Relaxed surfaces of CsTl3Sn4S6 (P21)

Miller indices refer to the conventional cell with roughly a = 15.2 Å, b = 8.3 Å, c = 7.1 Å, beta = 107.8°. A slab's termination, or an adsorbate's site, needn't be the most stable one. Unless it was free, the lattice is the bulk crystal's, which may come from another functional.

A (100) slab (2 Cs, 12 S, 8 Sn and 6 Tl atoms), relaxed in r2SCAN with the first 12 atoms held:
28
Lattice="7.1232 0 0 0 8.3608 0 0 0 30.316" pbc="T T F"
Cs 2.092 0.904 12.987
Sn 5.65 3.273 13.074
Sn 2.107 5.328 13.115
Tl 5.657 7.376 13.653
S 3.458 3.684 14.473
S 7.038 4.86 14.526
S 0.086 0.679 15.79
S 3.665 7.865 15.843
Tl 1.466 3.196 16.663
Sn 5.017 1.148 17.201
Sn 1.473 7.453 17.242
Cs 5.031 5.085 17.329
S 6.552 4.683 8.12
S 3.004 4.829 8.144
Tl 1.299 2.464 8.443
Tl 4.866 6.938 8.949
Sn 4.729 3.484 9.521
Sn 1.159 5.708 9.732
S 1.279 3.691 11.257
S 4.854 5.143 11.435
S 2.269 0.962 18.881
S 5.844 7.871 19.059
Sn 5.964 1.527 20.584
Sn 2.394 7.665 20.795
Tl 2.257 2.758 21.367
Tl 5.824 6.644 21.873
S 0.571 0.503 22.196
S 4.119 0.649 22.172

A (20-1) slab (4 Cs, 24 S, 16 Sn and 12 Tl atoms), relaxed in r2SCAN with the first 28 atoms held:
56
Lattice="8.3608 0 0 0 17.436 0 0 0 26.0045" pbc="T T F"
Tl 7.376 5.834 11.116
S 0.679 8.473 11.222
S 0.864 12.273 11.166
Sn 7.539 14.266 11.262
S 0.863 16.14 11.301
Sn 3.273 5.349 11.431
Tl 7.539 1.178 11.461
Tl 3.358 14.621 11.542
Sn 7.453 10.451 11.572
Sn 3.358 1.533 11.74
S 5.043 17.096 11.701
S 5.044 3.526 11.837
S 4.86 7.327 11.78
Tl 3.196 9.965 11.887
S 7.879 14.317 14.118
S 7.865 10.502 14.172
Sn 1.219 16.255 14.247
S 7.85 0.66 14.294
Tl 1.095 3.144 14.351
Cs 0.904 7.253 14.446
Sn 5.328 7.368 14.387
Sn 1.148 12.381 14.543
Cs 5.085 12.496 14.484
S 3.67 1.653 14.637
Tl 5.275 16.605 14.58
Sn 5.399 3.494 14.684
S 3.699 5.432 14.813
S 3.684 9.247 14.759
Cs 0.89 3.471 7.851
S 7.641 10.351 8.24
Cs 4.888 8.371 8.327
Tl 1.111 16.446 8.346
S 7.64 6.449 8.384
Sn 1.014 12.166 8.487
S 7.709 14.077 8.46
Sn 0.861 8.326 8.599
S 3.69 15.086 8.721
S 3.657 1.49 8.894
S 3.651 5.187 8.881
Tl 5.319 12.567 8.965
Sn 5.314 16.926 9.015
Sn 5.339 3.403 9.107
Sn 7.571 14.458 16.909
Sn 7.612 0.843 16.973
S 0.777 12.518 17.139
S 0.955 16.278 17.055
S 0.842 2.719 17.236
Tl 7.417 9.888 17.275
Sn 3.478 9.278 17.378
S 5.225 3.64 17.517
Sn 3.594 5.565 17.485
Tl 3.407 1.273 17.634
S 5.288 7.446 17.626
S 4.944 11.291 17.732
Tl 7.598 4.942 18.371
Tl 3.283 13.375 18.535

A (110) slab (4 Cs, 24 S, 16 Sn and 12 Tl atoms), relaxed in r2SCAN with the first 22 atoms held:
56
Lattice="7.1232 0 0 -2.5452 16.7463 0 0 0 30.817" pbc="T T F"
S -0.399 9.689 12.402
S 0.913 15.005 12.593
S 5.433 6.307 12.764
Sn 2.107 0.256 13.34
Tl -1.079 12.864 13.264
Tl 3.362 4.417 13.493
Sn 4.373 8.475 13.511
S 4.492 15.546 13.638
S 1.858 6.965 13.969
Tl -0.266 5.345 15.171
Cs 2.486 13.23 15.232
Tl 5.657 0.813 15.383
Tl 1.216 9.422 15.434
Cs 2.092 2.332 16.687
S -0.855 7.843 16.704
S 1.12 15.905 16.899
Tl 4.844 10.408 17.078
Sn 3.792 6.382 17.186
Sn -1.072 14.488 17.241
S 2.72 8.555 17.878
S -2.46 16.538 17.891
S 1.387 5.217 18.25
Tl 1.086 5.762 8.831
Cs -0.341 14.856 9.317
S 1.218 11.758 9.634
S 6.315 3.788 9.661
Tl 4.795 6.45 9.924
Sn -0.952 10.462 9.949
Sn 4.02 2.36 9.994
S 2.736 4.436 10.752
S 4.753 12.464 10.763
S 1.384 1.017 11.048
S 3.176 8.967 11.298
Sn 3.113 16.061 11.537
Sn 0.885 7.594 11.716
Sn 2.533 11.483 11.706
Sn 0.274 3.185 11.837
S 4.987 1.7 12.324
S 3.171 13.168 18.619
Sn 5.599 3.394 18.873
Sn 0.323 7.478 18.857
Sn 0.868 11.669 19
Sn 2.456 15.61 18.998
S 5.038 5.834 19.468
S -0.397 13.862 19.699
S 3.377 2.436 19.952
S 5.355 10.476 19.993
Tl 1.331 0.254 20.429
Sn 1.931 4.416 20.598
Tl 3.28 8.737 20.714
Sn 4.499 12.721 20.785
S -0.154 2.982 20.995
S 1.745 11.004 21.245
Tl -0.175 9.043 21.852
Tl 4.32 6.018 22.132
Cs 4.883 0.755 22.436
